Relaxed structures from a DFT study of these cases:
- an O vacancy with added F near the interface of amorphous Al2O3 on amorphous InGaZnO4
- an O vacancy near the interface of amorphous Al2O3 on amorphous InGaZnO4

They can include metastable forms and reference structures, such as a clean host or a free molecule. Learned potentials proposed many of the starting structures, and made any amorphous part.

A periodic cell (Al52FGa20In20O158Zn20, charge +1), relaxed in HSE06:
271
Lattice="11 0 0 0 11 0 0 0 25.6374" pbc="T T T"
O 7.592 9.442 0.246
Ga 8.309 3.701 0.258
O 0.259 9.89 0.275
In 2.609 3.944 0.476
Zn 6.876 0.193 0.618
O 5.719 7.176 0.641
Zn 3.543 0.5 0.651
O 9.024 5.28 0.989
Ga 5.711 5.3 1.06
In 10.977 6.109 1.066
In 3.599 7.508 1.072
O 1.398 7.681 1.097
In 9.41 9.042 1.096
O 5.877 3.206 1.182
O 3.862 5.382 1.305
O 3.094 2.191 1.598
O 9.08 2.652 1.594
Zn 10.993 2.863 1.61
O 3.347 9.763 1.582
O 0.401 0.939 1.768
Zn 1.472 9.585 1.857
O 0.935 4.463 2.137
O 5.797 0.253 2.289
Ga 5.845 2.058 2.557
O 9.662 7.456 2.552
O 8.854 10.502 2.583
Zn 8.496 5.687 2.819
O 6.452 5.561 2.869
Ga 10.421 0.252 3.15
O 4.395 7.69 3.075
Ga 2.889 1.988 3.388
In 4.35 9.856 3.436
Zn 8.859 2.773 3.489
O 0.431 9.661 3.542
O 1.199 6.74 3.686
O 7.173 1.983 3.845
O 4.647 2.641 3.874
Zn 5.063 4.638 3.95
Ga 1.446 4.875 3.874
Ga 10.795 7.883 3.965
O 2.963 0.322 4.084
O 9.279 4.496 4.201
In 7.477 10.88 4.24
O 1.7 2.976 4.32
Zn 3.015 7.1 4.31
In 6.114 7.317 4.311
O 6.112 9.371 4.419
O 10.131 1.437 4.544
O 3.285 5.14 4.519
Zn 1.675 10.189 5.016
O 3.032 8.851 5.112
O 7.826 6.823 5.355
Ga 5.686 2.339 5.512
Zn 0.077 2.971 5.577
O 6.195 4.157 5.577
O 0.868 4.885 5.711
O 8.836 10.103 5.656
O 10.558 7.876 5.759
In 8.237 4.813 5.924
O 6.606 0.863 6.021
O 4.966 6.873 6.062
In 2.739 3.942 6.264
O 4.085 2.275 6.553
In 9.792 0.612 6.673
Zn 0.579 6.517 6.677
In 8.699 8.266 6.699
O 0.848 10.735 6.721
In 3.916 8.387 6.942
O 9.469 2.77 6.961
Zn 2.635 0.955 7.12
O 1.325 2.588 7.166
Zn 5.434 5.494 7.305
O 4.153 10.431 7.36
O 9.16 5.902 7.599
O 1.862 7.751 7.596
F 7.173 4.243 7.834
In 6.368 10.814 7.761
O 3.909 4.484 7.919
O 7.01 8.795 7.86
Ga 0.831 9.287 7.907
O 10.506 5.609 8.07
O 8.465 0.352 8.343
Ga 4.363 2.736 8.51
O 10.139 8.789 8.451
In 8.056 2.409 8.629
O 6.024 1.895 8.666
In 0.044 3.445 8.7
O 3.27 1.239 9.064
O 4.199 8.342 9.069
O 6.018 6.045 9.244
Ga 3.809 10.246 9.246
Zn 8.097 5.484 9.314
O 1.895 9.884 9.346
O 10.79 1.352 9.355
Zn 2.256 7.586 9.591
O 9.124 3.844 9.716
In 6.276 8.193 9.719
Zn 1.512 0.764 9.89
O 5.609 10.429 9.861
O 1.539 4.02 10.012
Ga 9.982 7.912 10.101
O 4.447 3.464 10.333
O 8.271 7.162 10.307
In 9.443 0.216 10.438
Ga 4.734 5.3 10.391
O 0.532 7.065 10.528
Zn 5.976 1.302 10.59
O 7.915 1.595 10.719
O 3.269 6.429 10.738
Ga 2.763 3.104 11.13
O 9.766 9.38 11.277
O 2.077 1.474 11.579
In 1.124 5.386 11.658
In 9.079 2.989 11.767
O 3.368 9.351 11.838
O 5.442 5.941 12.036
Ga 4.207 7.525 11.995
O 5.884 8.49 11.99
Zn 7.515 6.403 12.097
O 5.148 1.246 12.294
O 10.868 3.733 12.294
Zn 4.945 10.349 12.428
O 10.092 1.021 12.485
O 2.783 4.287 12.511
O 8.056 4.637 12.462
Ga 0.897 1.261 12.951
Ga 9.797 8.978 13.096
O 8.281 7.847 13.27
Ga 2.249 9.11 13.31
Zn 4.311 4.893 13.446
O 3.229 7.352 13.51
O 0.509 8.296 13.462
Ga 5.918 2.042 13.713
O 7.789 2.208 13.745
O 0.525 5.641 13.679
Ga 6.661 8.5 13.826
O 1.505 10.771 13.853
O 5.848 3.844 14.035
Al 0.009 4.016 14.094
Al 7.702 4.107 14.101
O 6.204 10.241 14.095
O 0.83 2.444 14.315
O 9.492 10.02 14.572
Al 0.594 7.005 14.695
In 9.276 1.117 14.8
O 9.377 3.819 14.867
O 7.429 5.628 15.059
O 3.062 9.246 15.087
O 5.699 7.641 15.238
O 4.1 5.714 15.345
Al 3.603 7.525 15.328
O 5.31 1.489 15.403
O 10.152 7.279 15.648
Al 1.9 10.464 15.608
Al 6.152 10.965 15.71
O 3.034 3.408 15.793
Al 5.794 5.733 15.848
O 1.944 6.785 15.755
O 0.639 4.263 16.024
Al 1.36 2.521 16.057
Al 2.418 5.056 16.074
Al 8.582 6.54 16.105
Al 9.791 9.029 16.051
O 7.803 0.343 16.226
O 2.211 1.01 16.29
O 8.138 8.319 16.342
Al 4.562 2.798 16.418
O 0.435 9.697 16.357
O 10.479 1.887 16.465
Al 9.774 3.586 16.68
O 5.712 4.144 16.793
O 5.492 9.776 16.812
Al 6.478 8.256 16.95
O 8.902 5.161 17.203
O 8.04 2.829 17.253
O 3.932 7.678 17.289
O 6.662 6.429 17.362
Al 7.254 4.344 17.635
O 2.701 10.185 17.694
Al 7.874 1.173 17.788
O 2.486 5.214 17.843
O 4.258 1.964 17.926
Al 4.15 9.323 17.857
O 1.504 2.593 18.038
Al 2.604 1.066 18.132
Al 0.961 9.601 18.068
Al 2.703 6.88 18.326
O 10.3 3.531 18.493
O 6.455 0.555 18.642
Al 10.864 1.805 18.649
O 1.353 7.965 18.55
O 10.17 9.112 18.552
Al 1.136 4.311 18.654
O 6.711 8.514 18.724
O 0.843 0.219 18.825
O 9.301 0.833 18.759
O 0.107 5.76 18.9
Al 9.441 5.071 19.211
Al 7.19 6.807 19.161
O 7.444 4.771 19.336
O 8.929 6.855 19.317
Al 10.684 7.457 19.274
Al 5.088 1.532 19.465
O 4.524 9.361 19.634
Al 9.465 10.317 19.65
Al 6.354 9.986 19.797
O 3.316 0.901 19.877
O 3.445 6.743 19.931
O 1.881 4.24 20.339
O 0.441 1.927 20.438
O 5.967 2.821 20.442
O 5.936 6.406 20.36
O 7.975 10.184 20.495
Al 0.955 0.207 20.712
Al 4.825 7.779 20.735
Al 6.139 4.639 20.793
O 5.548 0.374 20.875
O 9.752 4.722 20.935
O 2.049 9.766 20.851
Al 3.731 10.489 20.935
O 0.093 7.489 21.002
Al 2.941 5.483 21.053
O 10.425 10.382 21.08
Al 1.302 2.997 21.471
O 6.178 8.807 21.45
O 4.365 4.582 21.642
Al 6.587 1.676 21.794
Al 0.042 5.787 21.802
Al 1.651 8.175 21.77
O 3.598 8.232 22.006
O 1.807 6.282 22.141
Al 7.587 9.619 22.121
O 8.254 2.337 22.222
O 7.182 4.85 22.301
Al 8.869 4.187 22.381
O 0.982 0.482 22.522
O 2.683 2.456 22.512
O 0.42 3.966 22.614
O 3.849 10.93 22.746
Al 4.142 3.365 22.909
Al 10.597 10.239 22.863
O 6.998 0.111 22.994
O 9.049 9.068 22.972
O 5.604 2.389 23.114
O 9.785 5.936 23.087
Al 2.449 0.845 23.305
O 0.76 8.866 23.277
O 5.041 6.457 23.612
Al 4.152 7.92 23.629
Al 6.582 5.755 23.708
Al 5.347 10.838 23.697
Al 8.681 1.683 23.831
Al 9.283 7.461 23.753
O 9.979 0.5 24.176
O 9.313 3.509 24.172
O 7.589 7.155 24.186
O 5.379 9.136 24.237
Al 0.103 3.878 24.306
O 4.078 3.478 24.676
O 2.843 8.059 24.767
O 2.123 0.494 24.959
Al 5.717 2.639 25.011
Al 1.054 8.407 25.008
O 6.694 4.597 25.095
O 5.186 0.803 25.195
O 7.498 1.94 25.155
O 1.031 5.078 25.176
O 10.269 7.662 25.223
Al 6.566 8.21 25.181
O 0.55 2.525 25.334
Al 0.422 0.708 25.513

A periodic cell (Al52FGa20In20O158Zn20, charge -1), relaxed in HSE06:
271
Lattice="11 0 0 0 11 0 0 0 25.6374" pbc="T T T"
O 7.54 9.442 0.218
O 0.24 9.886 0.208
Ga 8.28 3.728 0.275
In 2.53 3.916 0.453
O 5.656 7.161 0.641
Zn 6.891 0.218 0.674
Zn 3.533 0.516 0.657
O 8.904 5.337 1.002
In 9.379 9.059 1.04
Ga 5.62 5.261 1.057
In 10.9 6.116 1.09
In 3.512 7.479 1.072
O 1.344 7.692 1.078
O 5.823 3.216 1.16
O 3.772 5.362 1.258
O 3.098 2.19 1.613
O 9.093 2.666 1.564
O 3.294 9.791 1.579
O 0.37 0.905 1.716
Zn 0.007 2.843 1.663
Zn 1.414 9.599 1.837
O 0.899 4.498 2.087
O 5.77 0.32 2.312
O 9.649 7.508 2.491
O 8.767 10.558 2.452
Ga 5.745 2.134 2.583
Zn 8.34 5.821 2.835
O 6.246 5.524 2.86
Ga 10.349 0.23 3.084
O 4.167 7.663 3.081
Ga 2.813 2 3.41
Zn 8.821 2.789 3.467
O 0.385 9.672 3.534
In 4.197 9.862 3.473
O 1.105 6.713 3.657
O 7.098 2.079 3.842
O 4.551 2.695 3.914
Ga 1.295 4.82 3.898
Zn 4.852 4.692 4.048
Ga 10.741 7.892 3.961
O 2.881 0.348 4.138
O 1.452 2.908 4.106
O 9.116 4.542 4.097
In 7.323 10.94 4.132
In 5.926 7.337 4.181
O 6 9.384 4.313
Zn 2.833 7.117 4.421
O 10.035 1.396 4.456
O 3.089 5.148 4.752
O 7.795 6.91 4.871
Zn 1.599 10.2 5.104
O 2.995 8.884 5.162
O 8.706 10.058 5.45
Ga 5.621 2.438 5.561
Zn 0.121 2.829 5.614
O 6.107 4.286 5.601
O 0.52 4.768 5.578
In 8.149 4.994 5.801
O 10.489 7.88 5.754
O 6.449 0.865 5.95
O 4.974 6.951 6.061
In 8.502 8.207 6.438
In 9.743 0.488 6.494
O 4.115 2.526 6.682
In 2.503 4.293 6.686
Zn 10.991 6.265 6.737
O 0.721 10.678 6.757
O 9.611 2.567 6.941
In 3.886 8.421 7.027
Zn 2.813 1.067 7.247
O 1.438 2.527 7.184
Zn 5.505 5.528 7.247
O 8.987 6.225 7.312
O 4.122 10.489 7.457
F 7.383 4.174 7.705
O 1.899 7.886 7.659
O 7.035 8.872 7.775
In 6.328 10.886 7.756
O 1.08 5.281 8.029
Ga 0.944 9.381 8.103
O 8.483 0.314 8.206
O 4.039 4.651 8.185
O 6.186 1.955 8.646
In 8.261 2.417 8.579
Ga 4.506 2.81 8.596
In 0.299 3.42 8.826
O 10.272 9.101 8.858
Zn 8.317 5.584 9.07
O 6.185 6.049 9.112
O 4.392 8.35 9.114
O 3.402 1.396 9.2
Zn 1.926 6.636 9.184
O 2.001 10.115 9.426
Ga 3.868 10.175 9.394
O 9.329 3.931 9.603
O 10.851 1.448 9.665
In 6.42 8.172 9.652
O 5.686 10.505 9.89
Zn 1.639 0.906 10.044
In 9.515 10.931 10.045
O 1.798 3.839 10.199
Ga 4.784 5.326 10.169
O 8.338 7.174 10.294
Ga 10.059 7.929 10.31
O 4.714 3.471 10.434
Zn 6.149 1.364 10.579
O 8.132 1.48 10.63
O 3.258 6.38 10.608
O 0.432 6.792 10.555
Ga 3.077 2.998 11.276
O 9.806 9.412 11.445
In 9.241 2.863 11.691
In 1.328 5.287 11.746
O 2.262 1.435 11.783
Ga 4.206 7.583 11.793
O 3.432 9.409 11.806
O 5.505 6.012 11.852
O 5.927 8.529 11.935
Zn 7.585 6.294 12.004
O 5.259 1.297 12.273
O 10.945 3.74 12.273
Zn 5.073 10.381 12.346
O 8.177 4.538 12.419
O 2.963 4.237 12.615
O 10.175 1.139 12.845
Ga 1.008 1.297 13.093
Ga 9.831 8.941 13.226
Zn 4.49 5.039 13.333
O 8.322 7.764 13.27
Ga 2.328 9.113 13.293
O 3.347 7.355 13.418
O 0.586 8.252 13.479
Ga 5.958 2.102 13.723
Ga 6.686 8.456 13.735
O 7.81 2.21 13.835
O 0.694 5.564 13.793
O 1.561 10.741 13.908
O 5.931 3.917 14.026
Al 0.037 3.977 14.024
Al 7.814 4.072 14.076
O 6.281 10.21 14.057
O 1.024 2.578 14.391
Al 0.683 6.989 14.731
O 9.537 9.929 14.719
In 9.327 1.053 14.814
O 9.491 3.843 14.893
O 7.524 5.585 15.057
O 3.161 9.222 15.068
O 5.765 7.606 15.196
O 4.172 5.7 15.324
Al 3.715 7.507 15.271
O 5.335 1.467 15.381
Al 1.994 10.426 15.631
O 10.246 7.233 15.7
Al 6.204 10.939 15.656
Al 5.868 5.644 15.798
O 2.054 6.792 15.767
O 3.093 3.401 15.877
Al 1.431 2.524 16.137
Al 2.526 5.061 16.099
Al 8.666 6.493 16.096
O 7.827 0.326 16.229
Al 9.87 8.969 16.212
O 2.269 0.985 16.312
Al 4.609 2.749 16.436
O 0.719 4.258 16.364
O 8.203 8.229 16.403
O 0.554 9.633 16.372
O 10.546 1.863 16.48
Al 9.849 3.562 16.707
O 5.767 4.08 16.776
O 5.562 9.753 16.777
Al 6.51 8.195 16.914
O 8.935 5.126 17.227
O 8.087 2.799 17.264
O 4.02 7.676 17.293
O 6.659 6.367 17.354
Al 7.291 4.311 17.63
O 2.782 10.163 17.709
Al 7.903 1.144 17.784
O 4.314 1.915 17.942
O 2.606 5.227 17.872
Al 4.245 9.313 17.851
O 1.558 2.53 18.099
Al 1.054 9.573 18.071
Al 2.659 1.035 18.153
Al 2.78 6.893 18.319
O 10.175 9.072 18.444
O 10.312 3.481 18.532
Al 1.139 4.317 18.484
O 1.395 7.94 18.565
O 6.495 0.518 18.657
O 9.334 0.783 18.745
Al 10.9 1.77 18.658
O 6.714 8.476 18.704
O 0.872 0.168 18.836
O 0.105 5.745 18.826
Al 7.198 6.768 19.137
Al 9.463 5.04 19.197
Al 10.702 7.417 19.234
O 7.452 4.74 19.335
O 8.939 6.833 19.316
Al 5.126 1.491 19.48
O 4.562 9.345 19.64
Al 9.492 10.262 19.615
Al 6.386 9.95 19.791
O 3.354 0.868 19.893
O 3.47 6.753 19.947
O 1.838 4.255 20.285
O 5.983 2.794 20.447
O 5.952 6.382 20.353
O 0.438 1.874 20.456
O 8.009 10.13 20.483
Al 0.968 0.167 20.716
Al 4.849 7.756 20.746
Al 6.144 4.615 20.779
O 2.068 9.736 20.834
O 5.586 0.342 20.886
O 9.76 4.707 20.924
Al 3.753 10.448 20.947
Al 2.93 5.458 21.007
O 0.107 7.459 20.962
O 10.448 10.31 21.052
Al 1.287 3.013 21.419
O 6.202 8.777 21.454
O 4.353 4.553 21.607
Al 1.659 8.15 21.747
Al 6.59 1.66 21.809
Al 0.05 5.769 21.785
O 3.613 8.252 22.001
O 1.821 6.269 22.121
Al 7.591 9.613 22.12
O 8.251 2.333 22.229
O 7.175 4.841 22.292
Al 8.865 4.195 22.373
O 0.986 0.416 22.525
O 2.661 2.442 22.467
O 0.422 3.963 22.603
O 3.857 10.932 22.745
Al 4.118 3.348 22.887
Al 10.597 10.207 22.852
O 6.995 0.096 23
O 9.046 9.058 22.973
O 5.588 2.383 23.107
O 9.765 5.933 23.053
O 0.747 8.819 23.248
Al 2.447 0.842 23.288
O 5.015 6.442 23.576
Al 4.129 7.905 23.628
Al 6.554 5.739 23.697
Al 9.251 7.442 23.742
Al 5.345 10.825 23.717
Al 8.68 1.703 23.846
O 9.977 0.514 24.153
O 9.302 3.523 24.171
O 7.555 7.143 24.18
O 5.347 9.119 24.233
Al 0.087 3.891 24.297
O 4.028 3.454 24.652
O 2.812 8.037 24.753
O 2.125 0.514 24.945
Al 5.693 2.641 25.002
Al 1.02 8.378 24.988
O 6.643 4.576 25.067
O 5.183 0.799 25.2
O 7.484 1.951 25.156
O 0.967 5.121 25.154
O 10.233 7.652 25.199
Al 6.523 8.191 25.188
O 0.572 2.547 25.326
Al 0.418 0.715 25.484

A periodic cell (Al52FGa20In20O158Zn20, charge -1), relaxed in HSE06:
271
Lattice="11 0 0 0 11 0 0 0 25.6374" pbc="T T T"
O 7.573 9.462 0.195
O 0.267 9.902 0.212
Ga 8.285 3.735 0.318
In 2.561 3.925 0.479
Zn 6.918 0.23 0.647
O 5.672 7.18 0.613
Zn 3.561 0.527 0.679
Ga 5.668 5.292 1.037
In 9.4 9.072 1.035
O 5.84 3.215 1.146
O 8.962 5.318 1.068
In 3.55 7.494 1.069
O 1.368 7.701 1.114
In 10.937 6.12 1.157
O 3.819 5.371 1.251
O 3.055 2.196 1.626
O 9.066 2.679 1.635
Zn 10.974 2.88 1.637
O 3.334 9.793 1.585
O 0.375 0.948 1.713
Zn 1.456 9.643 1.82
O 0.912 4.471 2.179
O 5.781 0.302 2.268
O 8.794 10.569 2.444
O 9.643 7.527 2.495
Ga 5.769 2.108 2.554
O 6.358 5.535 2.812
Zn 8.423 5.781 2.934
Ga 10.353 0.284 3.074
O 4.203 7.636 3.068
Ga 2.851 2.013 3.433
O 0.394 9.716 3.476
In 4.253 9.847 3.483
Zn 8.844 2.834 3.566
O 1.022 6.683 3.721
O 7.127 2.044 3.804
O 4.583 2.672 3.867
Zn 4.95 4.634 3.932
Ga 10.726 7.968 3.928
Ga 1.33 4.841 3.988
O 2.883 0.332 4.11
O 6.092 9.235 4.106
In 7.314 10.866 4.065
In 5.957 7.224 4.248
O 1.593 2.975 4.311
O 9.29 4.55 4.256
Zn 2.826 7.107 4.293
O 10.111 1.444 4.472
O 3.19 5.168 4.568
O 7.857 6.867 4.972
Zn 1.585 10.199 5.049
O 2.95 8.839 5.121
Ga 5.881 2.396 5.492
O 6.108 4.303 5.487
O 8.65 10.104 5.499
O 6.043 0.546 5.663
O 10.58 8.119 5.713
Zn 0.283 2.906 5.758
O 0.916 4.907 5.935
In 8.181 4.967 5.932
O 5.007 6.878 6.13
F 7.736 2.402 6.253
In 9.74 0.562 6.438
In 2.897 4.117 6.431
In 8.598 8.212 6.492
O 4.296 2.447 6.633
Zn 0.253 6.551 6.701
O 0.737 10.725 6.705
In 3.812 8.315 6.951
Zn 2.941 1.012 7.085
O 1.7 2.535 7.215
O 10.03 2.545 7.189
O 9.383 6.333 7.339
O 4.08 10.406 7.315
Zn 5.657 5.466 7.384
O 1.7 7.734 7.619
In 6.393 10.853 7.56
O 7.423 4.527 7.823
O 7.043 8.834 7.753
Ga 0.808 9.36 7.938
O 8.438 0.436 8.107
O 4.036 4.579 8.111
In 8.133 2.603 8.417
O 6.141 1.876 8.644
Ga 4.501 2.76 8.586
O 10.143 9.105 8.715
In 0.337 2.983 8.839
Zn 8.608 5.548 9.002
O 4.182 8.359 9.04
O 3.417 1.195 9.196
Ga 3.907 10.257 9.2
O 5.927 6.194 9.285
O 1.976 9.799 9.369
O 9.457 3.799 9.613
Zn 2.249 7.66 9.598
In 6.309 8.2 9.613
O 0.009 1.129 9.72
O 5.746 10.373 9.743
In 9.398 10.915 9.93
O 1.74 3.905 10.017
Zn 1.727 0.516 10.216
O 8.349 7.076 10.237
Ga 10 7.93 10.19
Ga 4.691 5.333 10.31
O 4.59 3.465 10.401
O 0.506 6.955 10.427
Zn 6.2 1.204 10.531
O 8.134 1.458 10.596
O 3.215 6.457 10.771
Ga 2.937 3.024 11.19
O 9.754 9.398 11.345
In 1.268 5.356 11.591
In 9.221 2.854 11.652
O 2.239 1.445 11.788
Zn 7.537 6.256 11.944
O 3.384 9.388 11.879
O 5.452 5.957 12.008
Ga 4.242 7.537 11.988
O 5.895 8.517 11.976
O 5.314 1.217 12.231
O 10.962 3.738 12.167
O 8.153 4.511 12.405
Zn 5.008 10.346 12.433
O 2.876 4.272 12.513
O 10.172 1.189 12.868
Ga 0.996 1.322 13.125
Ga 9.796 8.924 13.123
O 8.303 7.74 13.226
Zn 4.39 4.92 13.418
Ga 2.292 9.129 13.361
O 3.286 7.367 13.527
O 0.558 8.277 13.454
Ga 5.961 2.046 13.7
O 0.641 5.595 13.675
Ga 6.696 8.437 13.765
O 7.801 2.2 13.857
Al 0.013 3.998 13.912
O 5.892 3.85 14.013
O 1.539 10.773 13.958
Al 7.783 4.059 14.067
O 6.265 10.187 14.094
O 1.043 2.654 14.369
O 9.495 9.927 14.61
Al 0.673 6.972 14.671
In 9.316 1.057 14.812
O 9.5 3.889 14.854
O 7.482 5.572 15.052
O 3.111 9.233 15.133
O 5.758 7.609 15.23
Al 3.666 7.51 15.338
O 5.326 1.451 15.381
O 4.151 5.701 15.36
O 10.221 7.227 15.618
Al 1.955 10.442 15.695
Al 6.2 10.935 15.686
Al 5.848 5.679 15.835
O 1.999 6.768 15.768
O 3.088 3.411 15.882
Al 1.407 2.548 16.131
Al 2.506 5.062 16.138
Al 8.659 6.478 16.06
Al 9.842 8.963 16.065
O 7.839 0.297 16.243
O 2.242 1.014 16.329
O 10.54 1.887 16.431
Al 4.61 2.752 16.432
O 0.72 4.277 16.413
O 8.206 8.229 16.381
O 0.468 9.664 16.4
Al 9.857 3.583 16.683
O 5.763 4.09 16.783
O 5.544 9.754 16.805
Al 6.521 8.212 16.935
O 8.088 2.797 17.235
O 8.93 5.136 17.212
O 3.979 7.679 17.303
O 6.653 6.386 17.371
Al 7.298 4.305 17.626
O 2.729 10.167 17.701
Al 7.915 1.149 17.787
O 4.306 1.918 17.941
O 2.608 5.234 17.904
Al 4.201 9.324 17.852
O 1.54 2.544 18.123
Al 0.984 9.578 18.111
Al 2.638 1.052 18.168
Al 2.761 6.899 18.356
O 10.291 3.488 18.534
Al 1.127 4.331 18.493
O 1.385 7.946 18.579
O 10.194 9.083 18.582
O 6.5 0.532 18.656
Al 10.899 1.796 18.715
O 6.742 8.491 18.716
O 9.339 0.808 18.766
O 0.865 0.192 18.869
O 0.097 5.755 18.85
Al 7.203 6.777 19.147
Al 9.459 5.04 19.22
O 7.46 4.732 19.334
O 8.936 6.825 19.35
Al 10.692 7.427 19.279
Al 5.125 1.496 19.481
O 4.557 9.348 19.635
Al 9.491 10.297 19.666
Al 6.387 9.961 19.795
O 3.351 0.869 19.896
O 3.471 6.766 19.97
O 1.834 4.276 20.307
O 5.953 6.384 20.352
O 0.439 1.897 20.498
O 5.99 2.794 20.452
O 7.999 10.168 20.508
Al 0.97 0.184 20.75
Al 6.151 4.617 20.78
Al 4.856 7.762 20.756
O 5.58 0.345 20.885
O 9.775 4.702 20.947
O 2.059 9.745 20.851
Al 2.938 5.467 21.027
O 0.115 7.455 21.001
Al 3.751 10.449 20.955
O 10.437 10.362 21.105
Al 1.302 3.034 21.447
O 6.211 8.78 21.453
O 4.363 4.557 21.608
Al 6.601 1.659 21.814
Al 0.071 5.767 21.811
Al 1.665 8.16 21.772
O 3.623 8.278 22.009
Al 7.595 9.618 22.134
O 8.261 2.341 22.243
O 1.844 6.282 22.152
O 7.184 4.851 22.293
Al 8.868 4.201 22.389
O 2.68 2.453 22.477
O 1.005 0.429 22.559
O 0.457 3.991 22.636
O 3.863 10.943 22.751
Al 4.135 3.36 22.895
Al 10.605 10.224 22.889
O 6.99 0.102 23.002
O 9.053 9.068 22.992
O 5.606 2.399 23.111
O 9.785 5.934 23.081
Al 2.467 0.861 23.309
O 0.754 8.828 23.271
O 5.028 6.447 23.557
Al 4.141 7.91 23.633
Al 6.572 5.755 23.697
Al 5.347 10.83 23.718
Al 9.275 7.452 23.756
Al 8.705 1.729 23.861
O 9.987 0.528 24.177
O 9.311 3.54 24.189
O 7.574 7.157 24.178
O 5.358 9.126 24.233
Al 0.093 3.929 24.323
O 4.045 3.464 24.659
O 2.822 8.034 24.76
O 2.149 0.545 24.968
Al 5.705 2.642 25.002
Al 1.033 8.376 25.009
O 6.681 4.604 25.078
O 5.19 0.812 25.194
O 7.503 1.958 25.165
O 0.986 5.129 25.216
O 10.255 7.654 25.22
Al 6.548 8.214 25.182
O 0.565 2.568 25.331
Al 0.437 0.738 25.492
